Relaxed structures from a DFT study of the reaction SiH2Cl2(g) → SiH2Cl* + Cl* (dissociative adsorption; SiH2Cl goes to the Ge atom and Cl to the Sn atom) at the two atoms of one dimer (bare Ge and bare Sn) on otherwise H-covered Ge(001)-2×1

They can include metastable forms and reference structures, such as a clean host or a free molecule. Learned potentials proposed many of the starting structures, and made any amorphous part.

A slab (Cl2Ge111H48SiSn), relaxed in r2SCAN+rVV10 with the first 64 atoms held:
163
Lattice="16.001 0 0 0 16.001 0 0 0 27.5" pbc="T T F"
H 2 0.829 6
H 6 0.829 6
H 10.001 0.829 6
H 14.001 0.829 6
H 2 3.171 6
H 6 3.171 6
H 10.001 3.171 6
H 14.001 3.171 6
H 2 4.829 6
H 6 4.829 6
H 10.001 4.829 6
H 14.001 4.829 6
H 2 7.171 6
H 6 7.171 6
H 10.001 7.171 6
H 14.001 7.171 6
H 2 8.83 6
H 6 8.83 6
H 10.001 8.83 6
H 14.001 8.83 6
H 2 11.172 6
H 6 11.172 6
H 10.001 11.172 6
H 14.001 11.172 6
H 2 12.83 6
H 6 12.83 6
H 10.001 12.83 6
H 14.001 12.83 6
H 2 15.172 6
H 6 15.172 6
H 10.001 15.172 6
H 14.001 15.172 6
Ge 2 2 7
Ge 6 2 7
Ge 10.001 2 7
Ge 14.001 2 7
Ge 2 6 7
Ge 6 6 7
Ge 10.001 6 7
Ge 14.001 6 7
Ge 2 10.001 7
Ge 6 10.001 7
Ge 10.001 10.001 7
Ge 14.001 10.001 7
Ge 2 14.001 7
Ge 6 14.001 7
Ge 10.001 14.001 7
Ge 14.001 14.001 7
Ge 0 2 8.414
Ge 4 2 8.414
Ge 8.001 2 8.414
Ge 12.001 2 8.414
Ge 0 6 8.414
Ge 4 6 8.414
Ge 8.001 6 8.414
Ge 12.001 6 8.414
Ge 0 10.001 8.414
Ge 4 10.001 8.414
Ge 8.001 10.001 8.414
Ge 12.001 10.001 8.414
Ge 0 14.001 8.414
Ge 4 14.001 8.414
Ge 8.001 14.001 8.414
Ge 12.001 14.001 8.414
Ge 4.03 0 9.822
Ge 7.964 0 9.819
Ge 12.032 0 9.822
Ge 15.971 0 9.821
Ge 4.028 3.998 9.819
Ge 7.969 4.001 9.823
Ge 12.027 4.001 9.824
Ge 15.973 3.997 9.817
Ge 4.033 8.001 9.823
Ge 7.973 8.001 9.831
Ge 12.033 8 9.824
Ge 15.971 8.001 9.826
Ge 4.03 12.002 9.82
Ge 7.968 12 9.824
Ge 12.03 12 9.824
Ge 15.977 12.003 9.818
Ge 9.996 0.002 11.14
Ge 1.999 3.997 11.148
Ge 2 15.999 11.15
Ge 9.994 4.008 11.157
Ge 2.003 8.001 11.152
Ge 10.009 8.002 11.163
Ge 2.003 11.998 11.152
Ge 9.999 11.997 11.155
Ge 14.003 0.001 11.317
Ge 5.994 3.995 11.313
Ge 14.006 3.989 11.307
Ge 6 8.003 11.326
Ge 13.999 8 11.325
Ge 5.994 12.003 11.317
Ge 14.009 12.012 11.307
Ge 5.997 15.999 11.319
Ge 1.998 1.998 12.512
Ge 9.995 1.998 12.508
Ge 1.999 5.997 12.509
Ge 10.007 6.006 12.537
Ge 2.01 9.999 12.519
Ge 10.008 9.998 12.535
Ge 2.001 13.999 12.513
Ge 9.997 14.007 12.505
Ge 5.994 1.998 12.78
Ge 14.001 1.997 12.781
Ge 5.986 5.991 12.774
Ge 14.021 5.981 12.766
Ge 5.989 10.01 12.785
Ge 14.026 10.018 12.767
Ge 5.996 14 12.782
Ge 14.005 14.005 12.78
Ge 0.117 1.998 14.073
Ge 3.879 1.997 14.072
Ge 8.112 1.997 14.068
Ge 11.878 1.976 14.063
Ge 11.923 5.895 14.067
Ge 0.121 5.994 14.07
Ge 3.876 5.997 14.071
Ge 8.096 5.993 14.07
Ge 0.125 10.003 14.073
Ge 3.883 9.995 14.093
Ge 8.102 10.015 14.073
Ge 11.926 10.107 14.063
Ge 0.119 13.999 14.073
Ge 3.881 13.997 14.075
Ge 8.117 14.003 14.065
Ge 11.882 14.027 14.058
Ge 8.748 -0.001 15.332
Ge 11.242 0 15.331
Ge 11.24 3.943 15.343
Ge 0.751 3.997 15.336
Ge 3.247 3.997 15.334
Ge 8.744 3.994 15.335
Ge 0.738 7.996 15.33
Ge 3.232 7.989 15.339
Ge 0.753 12.001 15.338
Ge 3.248 12.001 15.344
Ge 8.754 12.013 15.339
Ge 11.247 12.061 15.337
Ge 0.752 15.999 15.334
Ge 3.247 15.998 15.333
Ge 8.556 8.003 15.393
Sn 11.23 8.002 15.446
H 3.783 0.001 16.775
H 11.786 0 16.769
H 0.213 3.999 16.776
H 3.786 4 16.774
H 8.212 3.989 16.779
H 11.784 3.961 16.779
H 0.198 7.994 16.769
H 3.741 7.96 16.787
H 0.21 11.999 16.777
H 3.78 12.013 16.787
H 8.237 12.032 16.784
H 11.796 12.045 16.771
H 0.215 15.999 16.775
H 8.21 15.999 16.773
Si 7.47 8.108 17.503
Cl 6.156 9.71 17.467
Cl 12.031 8 17.68
H 6.667 6.887 17.758
H 8.411 8.335 18.622

A slab (Cl2Ge111H48SiSn), relaxed in r2SCAN+rVV10 with the first 64 atoms held:
163
Lattice="16.001 0 0 0 16.001 0 0 0 27.5" pbc="T T F"
H 2 0.829 6
H 6 0.829 6
H 10.001 0.829 6
H 14.001 0.829 6
H 2 3.171 6
H 6 3.171 6
H 10.001 3.171 6
H 14.001 3.171 6
H 2 4.829 6
H 6 4.829 6
H 10.001 4.829 6
H 14.001 4.829 6
H 2 7.171 6
H 6 7.171 6
H 10.001 7.171 6
H 14.001 7.171 6
H 2 8.83 6
H 6 8.83 6
H 10.001 8.83 6
H 14.001 8.83 6
H 2 11.172 6
H 6 11.172 6
H 10.001 11.172 6
H 14.001 11.172 6
H 2 12.83 6
H 6 12.83 6
H 10.001 12.83 6
H 14.001 12.83 6
H 2 15.172 6
H 6 15.172 6
H 10.001 15.172 6
H 14.001 15.172 6
Ge 2 2 7
Ge 6 2 7
Ge 10.001 2 7
Ge 14.001 2 7
Ge 2 6 7
Ge 6 6 7
Ge 10.001 6 7
Ge 14.001 6 7
Ge 2 10.001 7
Ge 6 10.001 7
Ge 10.001 10.001 7
Ge 14.001 10.001 7
Ge 2 14.001 7
Ge 6 14.001 7
Ge 10.001 14.001 7
Ge 14.001 14.001 7
Ge 0 2 8.414
Ge 4 2 8.414
Ge 8.001 2 8.414
Ge 12.001 2 8.414
Ge 0 6 8.414
Ge 4 6 8.414
Ge 8.001 6 8.414
Ge 12.001 6 8.414
Ge 0 10.001 8.414
Ge 4 10.001 8.414
Ge 8.001 10.001 8.414
Ge 12.001 10.001 8.414
Ge 0 14.001 8.414
Ge 4 14.001 8.414
Ge 8.001 14.001 8.414
Ge 12.001 14.001 8.414
Ge 4.033 0 9.823
Ge 7.967 0 9.821
Ge 12.034 0 9.819
Ge 15.972 0.001 9.818
Ge 4.03 4 9.821
Ge 7.971 4.003 9.827
Ge 12.028 4.001 9.823
Ge 15.968 3.998 9.816
Ge 4.031 8.001 9.823
Ge 7.975 8.001 9.826
Ge 12.041 8.001 9.822
Ge 15.966 8.001 9.822
Ge 4.03 12.001 9.823
Ge 7.969 11.997 9.83
Ge 12.022 11.997 9.828
Ge 15.969 12.003 9.818
Ge 2 0.002 11.147
Ge 10 -0.001 11.14
Ge 1.998 3.997 11.143
Ge 1.999 8.004 11.147
Ge 1.998 12.003 11.146
Ge 9.999 4.004 11.163
Ge 10.009 8 11.152
Ge 9.991 11.985 11.175
Ge 6.001 0 11.323
Ge 14.006 0.002 11.311
Ge 5.998 3.997 11.321
Ge 14.002 3.996 11.308
Ge 6.002 8.004 11.32
Ge 14.005 8.001 11.327
Ge 5.997 12.004 11.325
Ge 14.001 12.006 11.307
Ge 1.999 2.001 12.511
Ge 10.004 1.993 12.509
Ge 1.993 5.998 12.502
Ge 10.054 6.017 12.536
Ge 2 10.004 12.512
Ge 1.997 14.003 12.509
Ge 10.002 14.005 12.509
Ge 10.044 9.969 12.561
Ge 6.002 2.001 12.788
Ge 14.001 1.998 12.771
Ge 5.99 6.005 12.778
Ge 13.985 5.982 12.768
Ge 5.987 9.999 12.79
Ge 13.985 10.02 12.767
Ge 6.001 14.002 12.79
Ge 14 14.007 12.767
Ge 0.098 5.989 14.044
Ge 0.097 10.015 14.044
Ge 0.114 2.001 14.066
Ge 3.88 2 14.073
Ge 8.124 2.001 14.072
Ge 11.889 1.991 14.063
Ge 3.867 5.998 14.07
Ge 8.11 5.979 14.073
Ge 11.923 6.058 14.125
Ge 11.929 9.946 14.13
Ge 3.87 10.007 14.093
Ge 8.092 10.027 14.114
Ge 0.111 14.005 14.063
Ge 3.877 14.002 14.071
Ge 8.125 14.006 14.073
Ge 11.89 14.015 14.059
Ge 9.057 7.996 15.085
Ge 0.746 0.001 15.328
Ge 3.241 0 15.333
Ge 8.763 0.003 15.337
Ge 11.259 0.001 15.328
Ge 0.741 4.004 15.325
Ge 3.236 3.999 15.333
Ge 8.801 3.992 15.33
Ge 11.298 4.005 15.3
Ge 0.685 8.002 15.296
Ge 3.169 7.996 15.307
Ge 0.733 12.003 15.323
Ge 3.226 12.013 15.34
Ge 8.81 12.024 15.34
Ge 11.305 12.003 15.298
Sn 11.639 8.001 15.978
H 5.982 7.252 16.157
H 0.167 7.998 16.745
H 0.21 0 16.77
H 3.777 0 16.775
H 8.227 0.002 16.779
H 11.797 0 16.769
H 0.205 4.008 16.767
H 3.774 4.01 16.776
H 8.243 4.012 16.764
H 11.797 3.973 16.757
H 3.629 7.976 16.783
H 0.194 11.999 16.763
H 3.747 12.031 16.786
H 8.27 12.021 16.78
H 11.808 12.039 16.753
Cl 5.96 9.865 17.418
Si 6.19 7.841 17.491
Cl 8.163 7.454 17.962
H 5.355 7.272 18.559

A slab (Cl2Ge111H48SiSn), relaxed in r2SCAN+rVV10 with the first 64 atoms held:
163
Lattice="16.001 0 0 0 16.001 0 0 0 27.5" pbc="T T F"
H 2 0.829 6
H 6 0.829 6
H 10.001 0.829 6
H 14.001 0.829 6
H 2 3.171 6
H 6 3.171 6
H 10.001 3.171 6
H 14.001 3.171 6
H 2 4.829 6
H 6 4.829 6
H 10.001 4.829 6
H 14.001 4.829 6
H 2 7.171 6
H 6 7.171 6
H 10.001 7.171 6
H 14.001 7.171 6
H 2 8.83 6
H 6 8.83 6
H 10.001 8.83 6
H 14.001 8.83 6
H 2 11.172 6
H 6 11.172 6
H 10.001 11.172 6
H 14.001 11.172 6
H 2 12.83 6
H 6 12.83 6
H 10.001 12.83 6
H 14.001 12.83 6
H 2 15.172 6
H 6 15.172 6
H 10.001 15.172 6
H 14.001 15.172 6
Ge 2 2 7
Ge 6 2 7
Ge 10.001 2 7
Ge 14.001 2 7
Ge 2 6 7
Ge 6 6 7
Ge 10.001 6 7
Ge 14.001 6 7
Ge 2 10.001 7
Ge 6 10.001 7
Ge 10.001 10.001 7
Ge 14.001 10.001 7
Ge 2 14.001 7
Ge 6 14.001 7
Ge 10.001 14.001 7
Ge 14.001 14.001 7
Ge 0 2 8.414
Ge 4 2 8.414
Ge 8.001 2 8.414
Ge 12.001 2 8.414
Ge 0 6 8.414
Ge 4 6 8.414
Ge 8.001 6 8.414
Ge 12.001 6 8.414
Ge 0 10.001 8.414
Ge 4 10.001 8.414
Ge 8.001 10.001 8.414
Ge 12.001 10.001 8.414
Ge 0 14.001 8.414
Ge 4 14.001 8.414
Ge 8.001 14.001 8.414
Ge 12.001 14.001 8.414
Ge 4.03 0 9.822
Ge 7.968 0 9.82
Ge 12.035 0 9.821
Ge 15.971 0 9.82
Ge 4.027 3.999 9.819
Ge 7.974 4.002 9.825
Ge 12.033 4.002 9.825
Ge 15.968 4 9.821
Ge 4.027 8.001 9.82
Ge 7.977 8.001 9.823
Ge 12.043 8.001 9.824
Ge 15.964 8.001 9.824
Ge 4.026 12.002 9.819
Ge 7.972 11.998 9.826
Ge 12.027 11.997 9.829
Ge 15.966 12.002 9.821
Ge 1.999 0 11.149
Ge 1.998 4 11.148
Ge 1.998 8.001 11.148
Ge 1.997 12.002 11.148
Ge 10.001 15.999 11.14
Ge 10.003 4.005 11.162
Ge 10.01 8 11.151
Ge 9.996 11.988 11.17
Ge 6 -0.001 11.318
Ge 14.005 0.001 11.317
Ge 5.996 3.993 11.31
Ge 14.003 4.004 11.322
Ge 6.001 8.002 11.309
Ge 14.005 8 11.336
Ge 5.996 12.01 11.311
Ge 14.002 11.999 11.321
Ge 1.998 2.001 12.512
Ge 10.005 1.994 12.507
Ge 1.999 6.001 12.511
Ge 10.053 6.016 12.535
Ge 1.997 10.001 12.51
Ge 1.998 14.001 12.512
Ge 10.002 14.005 12.51
Ge 10.042 9.975 12.552
Ge 5.996 1.999 12.778
Ge 14.001 1.999 12.778
Ge 5.982 5.998 12.759
Ge 13.987 5.992 12.795
Ge 5.981 10.005 12.762
Ge 13.988 10.01 12.791
Ge 5.999 14.002 12.783
Ge 14.001 14.004 12.777
Ge 8.098 5.973 14.043
Ge 0.117 2.001 14.072
Ge 3.881 1.999 14.07
Ge 8.117 1.993 14.06
Ge 11.885 1.99 14.068
Ge 0.115 6 14.066
Ge 3.881 6 14.072
Ge 11.907 6.068 14.144
Ge 11.911 9.944 14.141
Ge 0.114 10.002 14.066
Ge 3.878 10.004 14.07
Ge 8.082 10.038 14.074
Ge 0.116 14.001 14.071
Ge 3.881 14.002 14.07
Ge 8.12 14.005 14.069
Ge 11.886 14.013 14.065
Ge 8.972 8.003 15.085
Ge 0.751 0 15.332
Ge 3.247 0 15.332
Ge 8.756 0.002 15.334
Ge 11.252 0.001 15.331
Ge 0.753 4.003 15.331
Ge 3.248 3.999 15.332
Ge 8.782 3.99 15.31
Ge 11.282 4.004 15.304
Ge 0.75 8.001 15.327
Ge 3.248 8.002 15.329
Ge 0.751 11.999 15.331
Ge 3.246 12.004 15.333
Ge 8.791 12.017 15.333
Ge 11.287 12.003 15.305
Sn 11.572 8.012 15.997
H 8.204 4.004 16.742
H 0.218 0 16.775
H 3.785 0.001 16.774
H 8.215 0.007 16.775
H 11.784 0.001 16.775
H 0.221 4.002 16.775
H 3.789 4.002 16.773
H 11.765 3.97 16.768
H 0.221 8 16.772
H 3.787 8.003 16.771
H 0.218 11.999 16.774
H 3.787 12.001 16.774
H 8.232 12.004 16.767
H 11.784 12.038 16.763
Cl 7.401 7.737 17.478
H 9.67 5.987 17.768
Si 8.645 6.56 18.653
H 7.778 5.567 19.308
Cl 9.529 7.733 20.054
